Relaxed surfaces of Ca2ZnGa (Pmc21)

Miller indices refer to the conventional cell with roughly a = 4.5 Å, b = 5.8 Å, c = 8.1 Å. A slab's termination, or an adsorbate's site, needn't be the most stable one. Unless it was free, the lattice is the bulk crystal's, which may come from another functional.

A (011) slab (8 Ca, 4 Ga and 4 Zn atoms), relaxed in RPBE with the first 9 atoms held:
16
Lattice="4.5347 0 0 0 10.1475 0 0 0 24.2055" pbc="T T F"
Ca 0 6.239 6.484
Ca 0 2.055 7.508
Ga 2.267 4.381 7.706
Zn 0 9.04 8.113
Ga 2.267 0.066 8.712
Zn 0 4.762 9.077
Ca 2.267 7.071 9.422
Ca 2.267 2.862 10.581
Ca 0 9.809 11.125
Ca 0 5.633 12.286
Ga 2.267 8.021 12.546
Zn 0 2.514 13.072
Ga 2.267 3.658 13.627
Zn 0 8.339 13.931
Ca 2.267 0.508 14.256
Ca 2.267 6.431 15.17

A (011) slab with N added as an adsorbate (16 Ca, 8 Ga, 1 N and 8 Zn atoms), relaxed in RPBE with the first 18 atoms held:
33
Lattice="9.0694 0 0 0 10.1475 0 0 0 24.2055" pbc="T T F"
Ca 2.267 6.403 6.474
Ca 6.802 6.403 6.474
Ca 2.267 0.506 7.452
Ca 6.802 0.506 7.452
Zn 0 8.333 7.742
Zn 4.535 8.333 7.742
Ga 2.267 3.656 8.073
Ga 6.802 3.656 8.073
Zn 0 2.506 8.643
Zn 4.535 2.506 8.643
Ga 2.267 7.964 9.09
Ga 6.802 7.964 9.09
Ca 0 5.64 9.369
Ca 4.535 5.64 9.369
Ca 0 9.809 10.581
Ca 4.535 9.809 10.581
Ca 2.267 2.862 11.125
Ca 6.802 2.862 11.125
Ca 6.802 7.105 12.248
Zn 4.617 4.713 12.499
Zn 8.988 4.713 12.499
Ca 2.268 7.056 12.475
Ga 2.268 0.098 12.978
Ga 6.802 0.055 12.96
Zn 4.548 9.103 13.531
Zn 9.056 9.103 13.53
Ga 2.267 4.28 13.978
Ga 6.802 4.373 14.015
Ca 4.571 2.014 14.135
Ca 9.033 2.013 14.134
N 2.268 6.071 14.7
Ca 0.135 6.356 15.216
Ca 4.4 6.356 15.216

A (011) slab with N added as an adsorbate (16 Ca, 8 Ga, 1 N and 8 Zn atoms), relaxed in RPBE with the first 18 atoms held:
33
Lattice="9.0694 0 0 0 10.1475 0 0 0 24.2055" pbc="T T F"
Ca 0 6.239 6.484
Ca 4.535 6.239 6.484
Ca 0 2.055 7.508
Ca 4.535 2.055 7.508
Ga 2.267 4.381 7.706
Ga 6.802 4.381 7.706
Zn 0 9.04 8.113
Zn 4.535 9.04 8.113
Ga 2.267 0.066 8.712
Ga 6.802 0.066 8.712
Zn 0 4.762 9.077
Zn 4.535 4.762 9.077
Ca 2.267 7.071 9.422
Ca 6.802 7.071 9.422
Ca 2.267 2.862 10.581
Ca 6.802 2.862 10.581
Ca 0 9.809 11.125
Ca 4.535 9.809 11.125
Ca 0 5.549 12.34
Ca 4.535 5.561 12.258
Ga 2.314 7.875 12.503
Ga 6.756 7.875 12.503
Zn 4.535 2.474 12.989
Zn 0 2.402 13.124
N 0 0.369 13.41
Ga 2.296 3.672 13.641
Ga 6.773 3.672 13.641
Zn 0 8.383 13.808
Zn 4.535 8.268 13.893
Ca 2.158 0.459 14.134
Ca 6.912 0.459 14.134
Ca 2.29 6.411 15.161
Ca 6.779 6.411 15.161
